Relaxed structures from a DFT study of an O vacancy near the interface of amorphous Al2O3 on amorphous InGaZnO4

They can include metastable forms and reference structures, such as a clean host or a free molecule. Learned potentials proposed many of the starting structures, and made any amorphous part.

A periodic cell (Al104Ga40In40O315Zn40, charge +2), relaxed in HSE06:
539
Lattice="11 11 0 -11 11 0 0 0 25.6374" pbc="T T T"
Ga -2.642 3.673 0.139
O -3.431 9.458 0.211
O 0.297 20.869 0.236
O 0.362 9.835 0.349
Ga -2.687 14.746 0.327
O 7.665 9.606 0.355
In 2.6 3.888 0.515
In 2.593 15.019 0.459
O -5.261 7.161 0.644
Zn -4.096 11.21 0.643
Zn 3.545 11.754 0.611
Zn -7.436 11.5 0.669
In 3.571 7.296 0.755
O 5.724 7.27 0.761
O 1.386 7.476 0.882
In -0.092 6.03 1.043
In -1.614 9.041 1.045
O -1.976 5.138 1.091
In -7.38 7.511 1.061
Zn 7.962 11.709 1.129
Ga -5.22 16.336 1.124
O -2.052 16.338 1.117
Ga 5.696 16.268 1.059
In -0.043 17.1 1.141
O 1.406 18.668 1.104
In -1.534 19.966 1.055
O 5.772 14.156 1.167
O -5.077 14.254 1.213
O 3.907 5.346 1.327
O 3.854 16.407 1.295
O -1.95 2.474 1.503
Zn -0.036 2.822 1.599
O -7.618 9.766 1.586
O -7.884 13.173 1.642
O -1.879 13.684 1.615
Zn 0.038 13.864 1.604
O 0.443 0.918 1.744
O 2.954 13.335 1.669
Zn -9.496 9.577 1.817
O 0.42 11.953 1.75
Zn 1.481 9.156 1.92
O 0.922 4.389 2.148
O 4.707 11.216 2.102
O 0.897 15.482 2.187
O -5.169 11.278 2.326
Ga 5.487 12.85 2.372
O -1.424 7.439 2.473
O 3.275 8.514 2.452
O -2.153 10.514 2.498
O 8.981 10.481 2.519
Ga -5.134 13.095 2.58
O -1.278 18.482 2.587
O -4.597 5.5 2.843
Zn -2.564 5.652 2.907
O 7.163 12.345 3.022
O -4.63 16.691 2.972
Zn -2.461 16.747 2.994
O -6.63 7.668 3.064
Ga -0.563 11.215 3.08
Ga 10.533 11.246 3.17
Zn -2.369 2.636 3.44
Ga 2.762 12.946 3.44
Ga -8.082 12.983 3.441
O 0.38 9.582 3.476
In -6.654 9.834 3.459
Zn -2.089 13.78 3.523
O 0.514 20.666 3.527
O 0.982 6.683 3.584
In 4.197 9.968 3.656
O 1.189 17.696 3.717
O -3.793 13.011 3.836
Ga 1.384 4.864 3.9
Ga -0.395 7.863 3.94
O 4.596 13.487 3.884
O -6.347 13.676 3.883
Ga 1.408 15.85 3.945
Zn 2.81 7.203 3.98
O 6.082 9.214 4.04
Zn 5.078 15.514 3.952
Ga -0.148 18.911 3.998
In -3.562 10.869 4.149
O -8.025 11.309 4.127
Zn -5.982 15.668 4.054
O -1.806 4.285 4.195
In 7.57 10.657 4.236
O 2.699 11.305 4.231
In -4.912 7.264 4.256
O -1.663 15.475 4.293
Zn 3.01 18.038 4.285
O 1.746 3.011 4.378
O 3.224 5.318 4.431
O -4.891 9.323 4.388
O 1.624 13.991 4.373
O -0.938 1.401 4.511
In 6.256 7.248 4.512
O -0.857 12.363 4.492
O 3.301 16.084 4.54
O -3.038 6.796 4.995
O 3.063 8.73 5.11
O -7.909 8.768 5.135
Zn 1.511 9.961 5.071
Zn -9.273 10.1 5.053
O -2.895 17.862 5.178
O 6.357 14.869 5.334
Ga -5.26 13.37 5.516
Zn 0.058 2.937 5.574
O -2.231 10.012 5.551
Ga 5.556 13.238 5.551
O -4.778 15.175 5.565
O -0.356 8.061 5.727
O 8.84 10.036 5.713
Zn 0.108 13.944 5.665
O 0.841 4.896 5.79
O 6.518 11.719 5.772
O -0.238 19.076 5.787
In -2.751 4.877 5.932
O -4.405 11.832 5.946
O 0.893 15.892 5.857
O -5.857 6.755 6.121
O 5.106 6.801 6.147
In -2.601 15.905 6.058
In 2.759 3.985 6.289
In 2.769 14.988 6.349
In -1.235 11.519 6.511
O -6.871 13.282 6.54
In -2.337 8.164 6.602
O 4.038 13.221 6.581
Zn 0.297 6.498 6.716
O -10.071 10.7 6.728
O 0.835 10.673 6.75
In 9.885 11.513 6.743
Zn 0.404 17.494 6.771
In -2.143 19.173 6.792
In -7.019 8.251 6.944
O -1.325 2.622 7.019
In 3.849 8.198 6.976
O -1.34 13.609 6.985
O 1.437 2.527 7.123
Zn -8.264 11.913 7.085
Zn 2.636 11.859 7.099
O 1.44 13.516 7.195
O -1.589 6.229 7.342
O 4.186 10.313 7.254
O -6.801 10.351 7.305
Zn -5.327 16.323 7.411
Zn -5.368 5.441 7.51
O -1.449 17.183 7.457
O 1.736 7.66 7.615
O 1.863 18.632 7.613
In -4.615 10.786 7.683
In 6.455 10.781 7.675
O -3.626 4.451 7.773
O -3.952 8.761 7.817
O 7.082 8.757 7.799
O -3.536 15.432 7.849
O 3.96 4.471 7.905
O 4.009 15.432 7.939
Ga 0.905 20.225 7.879
Ga 0.81 9.268 7.971
O -2.552 11.397 8.183
O 8.445 11.419 8.302
O 6.05 12.854 8.533
In -2.915 13.531 8.536
In 8.051 13.572 8.517
Ga -6.602 13.712 8.511
Ga 4.372 13.675 8.538
O -0.801 19.885 8.498
O -0.88 8.998 8.647
O -4.929 12.887 8.639
In 0.234 3.059 8.76
In 0.264 13.996 8.85
Zn -2.465 5.533 8.996
O -6.762 8.298 9.047
O 4.205 8.294 9.05
Ga 3.91 10.197 9.144
O 3.316 12.118 9.079
O -7.672 12.161 9.058
Zn -2.367 16.465 9.084
Ga -7.104 10.194 9.191
O -0.054 1.041 9.289
O 5.893 6.095 9.28
O -9.006 9.744 9.341
O -5.08 6.083 9.375
O 1.991 9.726 9.362
O -0.013 12.039 9.51
O -1.56 3.828 9.613
Zn 2.252 7.583 9.62
In 6.315 8.117 9.646
Zn 2.293 18.56 9.594
In -4.692 8.136 9.689
O -1.532 14.733 9.663
O -5.296 10.381 9.8
O 5.705 10.382 9.764
O 1.623 3.908 10.014
In -1.636 10.94 10.04
Zn -9.36 11.539 10.011
O 1.691 14.888 10.027
Ga -0.991 18.914 10.098
O -2.678 7.061 10.235
Ga -1.014 7.899 10.18
Zn 1.68 11.465 10.158
O -2.654 18.049 10.217
O -6.518 14.444 10.326
Ga 4.706 5.292 10.402
O 0.485 6.919 10.421
In 9.417 11.199 10.378
O 4.525 14.387 10.358
O 0.506 17.928 10.404
Zn -4.884 12.246 10.548
Zn 6.056 12.26 10.507
Ga 4.718 16.25 10.477
O -2.927 12.507 10.606
O 7.964 12.703 10.598
O 3.208 6.404 10.797
O 3.237 17.403 10.799
Ga 2.848 3.025 11.155
Ga 2.87 14.003 11.207
O -1.249 9.373 11.327
O -1.259 20.36 11.262
In 1.188 5.324 11.639
O -8.86 12.409 11.62
In 1.204 16.322 11.618
In -1.849 3.011 11.706
O 2.174 12.4 11.715
O -7.597 9.353 11.849
In -1.814 13.838 11.774
O 3.381 9.346 11.867
O 5.44 5.928 12.048
Zn -3.481 6.344 12.012
Ga -6.77 7.507 12.018
Ga 4.223 7.515 11.999
O -5.092 8.464 11.973
O 5.896 8.477 11.957
Zn -3.442 17.286 11.982
O -5.563 5.918 12.11
O -5.761 12.228 12.235
O 5.259 12.195 12.238
O -0.882 1.012 12.349
O -0.06 3.688 12.306
O -0.052 14.694 12.271
Zn -6.008 10.337 12.421
Zn 4.988 10.317 12.416
O -2.885 15.528 12.397
O 2.822 4.212 12.532
O -2.893 4.609 12.455
O 2.875 15.252 12.513
O -0.873 12.072 12.783
Ga 0.883 1.242 12.931
Ga -1.201 8.963 13.138
Ga 0.947 12.26 13.071
Ga -1.202 19.933 13.072
O -2.701 7.791 13.243
O -2.7 18.776 13.212
Ga -8.724 9.115 13.313
Zn 4.337 4.885 13.444
O 0.537 8.278 13.443
Ga 2.284 9.102 13.352
O 0.533 19.277 13.415
O 3.259 7.341 13.527
Zn 4.358 15.857 13.508
O 3.243 18.372 13.532
O 0.573 5.614 13.662
Ga -5.063 13.044 13.69
Ga 5.988 12.99 13.684
O 7.858 13.171 13.742
O 0.617 16.612 13.653
Ga 6.683 8.437 13.774
Ga -4.311 8.46 13.802
O -3.209 13.19 13.765
O 1.541 10.746 13.924
O -9.509 10.756 13.853
O -5.124 14.846 14.026
O 5.899 14.784 14.026
Al 0.032 3.999 14.106
Al -3.265 4.085 14.095
O -4.768 10.207 14.082
O 6.258 10.19 14.082
Al 0.068 15.001 14.063
Al -3.244 15.068 14.062
O 0.756 2.369 14.343
O 1.015 13.532 14.339
O 9.512 10.008 14.536
O -1.505 9.955 14.63
Al 0.636 6.985 14.672
Al 0.648 17.987 14.652
In -1.696 12.08 14.802
In 9.315 12.108 14.831
O -1.556 14.817 14.842
O -1.601 3.823 14.883
O -3.524 16.59 15.036
O -3.557 5.607 15.063
O 3.116 9.227 15.119
O -7.927 9.257 15.103
O -5.266 7.639 15.247
O 5.738 7.601 15.221
Al -7.377 7.533 15.341
Al 3.644 7.501 15.337
O 4.125 5.688 15.354
O -5.694 12.467 15.369
O 5.355 12.453 15.379
O 4.129 16.72 15.359
O -0.802 7.245 15.639
Al -9.104 10.461 15.605
O -0.813 18.266 15.582
Al 1.959 10.442 15.665
Al 6.198 10.926 15.688
Al -4.828 10.955 15.684
O 3.045 3.383 15.784
O 1.973 6.769 15.754
O 3.087 14.42 15.832
Al -5.166 16.685 15.815
O 1.965 17.786 15.762
Al -5.18 5.743 15.871
O 0.665 4.245 16.009
Al -1.188 20.006 16.005
Al 1.368 2.506 16.069
Al 2.447 5.039 16.069
Al -2.375 6.512 16.077
Al -1.161 8.987 16.093
Al 1.415 13.534 16.088
O 0.675 15.275 16.095
Al 2.447 16.06 16.099
Al -2.364 17.508 16.061
O -3.189 11.343 16.224
O 7.841 11.319 16.235
O 8.18 8.279 16.337
O -8.785 11.997 16.3
O 2.251 12.008 16.314
O -2.814 8.27 16.375
O 0.481 9.671 16.381
Al -6.418 13.775 16.404
Al 4.614 13.776 16.402
O 0.433 20.697 16.364
O -0.512 1.879 16.513
O -0.467 12.888 16.459
Al -1.217 3.581 16.697
Al -1.17 14.59 16.668
O 5.538 9.748 16.8
O -5.479 9.779 16.811
O -5.255 15.108 16.779
O 5.744 15.132 16.786
Al 6.51 8.215 16.934
Al -4.487 8.256 16.95
O -2.083 5.157 17.212
O -2.915 13.832 17.246
O -2.059 16.16 17.197
O -7.054 7.69 17.291
O 3.966 7.665 17.295
O 8.054 13.821 17.268
O -4.347 6.427 17.386
O -4.324 17.393 17.353
Al -3.729 4.343 17.643
Al -3.715 15.341 17.624
O -8.29 10.186 17.716
O 2.737 10.172 17.7
O 2.502 5.204 17.838
Al -6.83 9.336 17.848
Al 4.193 9.313 17.846
Al -3.1 12.179 17.778
Al 7.901 12.16 17.791
O 4.301 12.938 17.909
O -6.724 12.954 17.923
O 2.518 16.225 17.866
O 1.522 2.591 18.046
Al 0.993 9.596 18.089
Al -8.38 12.063 18.141
Al 2.642 12.063 18.142
O 1.545 13.588 18.064
Al 0.967 20.601 18.078
Al 2.725 6.871 18.316
Al 2.718 17.895 18.328
O -0.681 3.532 18.504
O -0.809 9.111 18.55
O -0.671 14.526 18.503
O 1.376 7.955 18.554
O 6.482 11.532 18.644
Al -0.105 12.802 18.646
Al 1.155 15.314 18.647
O 1.361 18.964 18.554
O -0.809 20.108 18.579
Al -0.123 1.803 18.656
Al 1.159 4.307 18.662
O -4.257 8.531 18.725
O 6.724 8.489 18.72
O -4.519 11.58 18.65
O -1.669 11.828 18.746
O -10.151 11.22 18.84
O 0.88 11.218 18.84
O 9.31 11.835 18.789
O 0.127 5.751 18.919
O 0.126 16.756 18.925
Al -3.788 17.78 19.149
Al -1.545 5.065 19.231
Al -3.788 6.82 19.157
Al -1.537 16.058 19.222
O -3.538 4.78 19.343
O -2.049 6.853 19.326
Al -0.3 7.452 19.265
O -3.54 15.765 19.337
O -2.053 17.843 19.325
Al -0.306 18.454 19.283
Al 5.113 12.52 19.447
Al -5.892 12.55 19.472
O -6.455 9.378 19.628
O 4.566 9.376 19.632
Al -1.52 10.319 19.647
Al 9.49 10.313 19.663
Al -4.628 10.008 19.786
Al 6.391 9.986 19.784
O 3.473 6.745 19.922
O -7.671 11.919 19.887
O 3.375 11.887 19.88
O 3.454 17.764 19.935
O 1.928 4.247 20.336
O 1.889 15.243 20.345
O -5.048 6.43 20.356
O 5.961 6.411 20.367
O 5.965 13.856 20.383
O 0.468 1.935 20.453
O 8 10.142 20.504
O -3.012 10.206 20.496
O 0.462 12.926 20.455
O -5.03 13.843 20.479
Al -6.163 7.797 20.728
Al 4.85 7.786 20.701
Al -10.029 11.215 20.729
Al 0.97 11.215 20.729
Al -4.847 15.656 20.826
Al 6.144 15.671 20.778
O -8.931 9.777 20.861
O 2.068 9.78 20.854
Al -7.246 10.505 20.935
O -5.438 11.393 20.878
O 5.622 11.398 20.898
O -1.236 4.699 20.951
O 0.111 7.506 20.982
Al 3.761 10.474 20.953
O -1.254 15.718 20.956
Al 2.944 16.495 21.042
O 0.101 18.493 21.012
Al 2.961 5.503 21.063
O -0.564 10.401 21.082
O -0.56 21.39 21.097
Al 1.337 3.014 21.467
O -4.819 8.827 21.452
O 6.18 8.806 21.491
Al 1.312 14.008 21.482
O 4.372 15.598 21.62
O 4.381 4.625 21.696
Al 1.654 8.186 21.748
Al 6.574 12.771 21.723
Al 0.053 5.803 21.795
Al -4.407 12.692 21.83
Al 0.041 16.791 21.808
Al 1.67 19.172 21.764
O -7.392 8.233 22.005
O 3.632 8.266 21.969
O 1.826 6.318 22.134
Al 7.606 9.593 22.128
Al -3.424 9.653 22.117
O 1.814 17.282 22.143
O 8.248 13.317 22.216
O -3.815 4.844 22.293
O -2.745 13.374 22.28
Al -2.131 4.165 22.395
Al -2.147 15.242 22.423
O -3.838 15.917 22.362
O 2.698 13.443 22.512
O -8.293 13.46 22.522
O 0.485 4.006 22.606
O -10.006 11.471 22.553
O 1.007 11.468 22.555
O 0.436 14.981 22.633
O -7.13 10.938 22.751
O 3.905 10.923 22.754
Al -0.411 10.258 22.862
Al -6.85 14.385 22.941
Al 4.139 14.391 22.894
Al -0.377 21.204 22.866
O -1.193 6.015 23.041
O -1.966 9.111 22.968
O -4.016 11.129 23.003
O -1.935 20.038 22.968
O 7.113 11.127 23.063
O -5.384 13.421 23.148
O 5.628 13.446 23.073
O -1.254 16.938 23.083
O 0.731 8.863 23.249
Al -8.528 11.849 23.307
Al 2.492 11.83 23.319
O 0.784 19.842 23.276
O -5.954 6.448 23.615
Al -6.841 7.909 23.622
Al 4.223 8.066 23.587
Al -4.416 5.74 23.707
O 4.993 6.536 23.75
Al -1.74 7.495 23.714
Al -5.649 10.834 23.724
Al 8.464 12.347 23.712
Al 5.4 10.921 23.767
Al -4.444 16.843 23.776
Al -1.741 18.452 23.776
Al -2.287 12.725 23.887
O -1.663 3.664 24.143
O -3.417 7.148 24.176
O -5.634 9.13 24.243
O 9.937 11.429 24.162
O -1.005 11.493 24.225
O -1.676 14.539 24.231
Al 0.117 3.853 24.279
O 5.443 9.216 24.285
Al 0.116 14.864 24.321
O -3.431 18.24 24.291
O 4.059 14.549 24.647
O 2.868 8.258 24.7
O -6.917 14.482 24.714
O 2.854 19.035 24.765
Al 1.013 8.399 24.951
O 2.164 11.445 24.986
O -8.842 11.516 24.967
Al -5.271 13.648 25.036
Al 5.704 13.674 24.997
Al 1.072 19.361 24.998
O -4.314 4.569 25.099
O 5.101 11.965 25.117
O 7.538 12.948 25.125
O -4.294 15.674 25.145
O 1.055 5.02 25.189
O -0.789 7.686 25.202
Al -4.441 8.201 25.173
O -5.796 11.813 25.219
O -3.493 12.969 25.191
O 0.979 16.096 25.207
O -0.706 18.617 25.215
O 0.508 2.488 25.314
Al 6.609 8.367 25.332
O 0.602 13.505 25.313
Al 0.442 0.683 25.478
Al 0.465 11.681 25.548
